Relaxed structures: RbNaSe

One point defect at a time was put into RbNaSe: Na-on-Rb antisite; Se interstitial; O interstitial. The perfect cell has 24 atoms. Its lattice was held, and the atoms relaxed.

RbNaSe (P4/nmm), relaxed in r2SCAN (VASP):
{"group": "P4/nmm", "origin": 2, "cell": {"a": 4.873, "c": 7.833}, "sites": [["Na", "2a", 0.25, 0.75, 0], ["Rb", "2c", 0.25, 0.25, 0.3482], ["Se", "2c", 0.25, 0.25, 0.7928]]}

A neutral Na-on-Rb antisite in RbNaSe (P4/nmm), 24-atom cell, relaxed in r2SCAN (VASP):
{"group": "I4mm", "cell": {"a": 9.747, "c": 15.666}, "sites": [["Na", "2a", 0, 0, 0.1775], ["Na", "8d", 0, 0.2471, 0.0008], ["Na", "8d", 0, 0.2509, 0.4996], ["Rb", "2a", 0, 0, 0.6756], ["Rb", "4b", 0, 0.5, 0.1748], ["Rb", "8c", 0.2493, 0.2493, 0.325], ["Se", "2a", 0, 0, 0.3877], ["Se", "2a", 0, 0, 0.8945], ["Se", "4b", 0, 0.5, 0.3977], ["Se", "8c", 0.2476, 0.2476, 0.1046]]}

A neutral Na-on-Rb antisite in RbNaSe (P4/nmm), 24-atom cell, relaxed in PBEsol (VASP):
{"group": "I4mm", "cell": {"a": 9.646, "c": 15.701}, "sites": [["Na", "2a", 0, 0, 0.1775], ["Na", "8d", 0, 0.2471, 0.0008], ["Na", "8d", 0, 0.2512, 0.4995], ["Rb", "2a", 0, 0, 0.6764], ["Rb", "4b", 0, 0.5, 0.1756], ["Rb", "8c", 0.2489, 0.2489, 0.3242], ["Se", "2a", 0, 0, 0.3865], ["Se", "2a", 0, 0, 0.8924], ["Se", "4b", 0, 0.5, 0.3954], ["Se", "8c", 0.2476, 0.2476, 0.1068]]}

A neutral Se interstitial in RbNaSe (P4/nmm), 24-atom cell, relaxed in r2SCAN (VASP):
25
Lattice="0 9.747 0 -9.747 0 0 4.8735 4.8735 7.8331" pbc="T T T"
Na -4.903 0.083 0
Na -0.013 0.083 0
Na -7.332 2.588 0.012
Na -7.332 7.323 0.013
Na -2.458 2.228 0.188
Na -2.458 7.692 0.188
Se -4.879 2.561 1.576
Se -0.037 2.561 1.576
Se -4.879 7.35 1.575
Se -0.038 7.35 1.575
Rb -2.458 4.956 2.572
Rb -7.332 9.828 2.649
Rb -7.332 4.958 2.694
Rb -2.458 9.829 2.81
Rb -4.63 7.16 4.942
Rb -0.286 7.16 4.942
Rb -4.631 12.497 4.944
Rb -0.286 12.497 4.944
Se 2.415 8.637 5.802
Se 2.415 11.02 5.804
Se 2.415 4.959 6.159
Se -2.458 9.829 6.152
Se -2.458 4.955 6.295
Na -5.048 9.829 7.551
Na 0.131 9.829 7.551

A neutral Se interstitial in RbNaSe (P4/nmm), 24-atom cell, relaxed in PBEsol (VASP):
25
Lattice="0 9.6456 0 -9.6456 0 0 4.8228 4.8228 7.8504" pbc="T T T"
Na -7.255 2.564 0.014
Na -7.255 7.244 0.016
Na -2.433 2.196 0.193
Na -2.433 7.613 0.197
Se -4.832 2.533 1.61
Se -0.033 2.533 1.61
Se -4.832 7.274 1.613
Se -0.033 7.274 1.613
Rb -2.433 4.904 2.576
Rb -7.255 4.903 2.708
Rb -7.255 9.728 2.69
Rb -2.433 9.726 2.825
Rb -4.577 7.094 4.941
Rb -0.288 7.094 4.941
Rb -4.573 12.359 4.939
Rb -0.292 12.359 4.939
Se 2.39 8.531 5.808
Se 2.39 10.934 5.806
Se 2.39 4.903 6.127
Se -2.433 9.728 6.133
Se -2.433 4.904 6.263
Na 0.128 9.728 7.578
Na 4.652 9.728 7.578
Na -4.823 4.903 7.842
Na -0.042 4.903 7.842

A neutral O interstitial in RbNaSe (P4/nmm), 24-atom cell, relaxed in r2SCAN (VASP):
{"group": "I4mm", "cell": {"a": 9.747, "c": 15.666}, "sites": [["Na", "8d", 0, 0.2406, 0.0143], ["Na", "8d", 0, 0.2519, 0.5117], ["O", "2a", 0, 0, 0.0032], ["Rb", "2a", 0, 0, 0.1806], ["Rb", "2a", 0, 0, 0.6776], ["Rb", "4b", 0, 0.5, 0.185], ["Rb", "8c", 0.243, 0.243, 0.3354], ["Se", "2a", 0, 0, 0.4088], ["Se", "2a", 0, 0, 0.8846], ["Se", "4b", 0, 0.5, 0.4092], ["Se", "8c", 0.2477, 0.2477, 0.6154]]}

A neutral O interstitial in RbNaSe (P4/nmm), 24-atom cell, relaxed in PBEsol (VASP):
{"group": "I4mm", "cell": {"a": 9.646, "c": 15.701}, "sites": [["Na", "8d", 0, 0.2432, 0.0149], ["Na", "8d", 0, 0.2516, 0.5114], ["O", "2a", 0, 0, 0.0018], ["Rb", "2a", 0, 0, 0.1788], ["Rb", "2a", 0, 0, 0.6798], ["Rb", "4b", 0, 0.5, 0.1863], ["Rb", "8c", 0.2433, 0.2433, 0.3345], ["Se", "2a", 0, 0, 0.4056], ["Se", "2a", 0, 0, 0.883], ["Se", "4b", 0, 0.5, 0.407], ["Se", "8c", 0.2471, 0.2471, 0.6178]]}
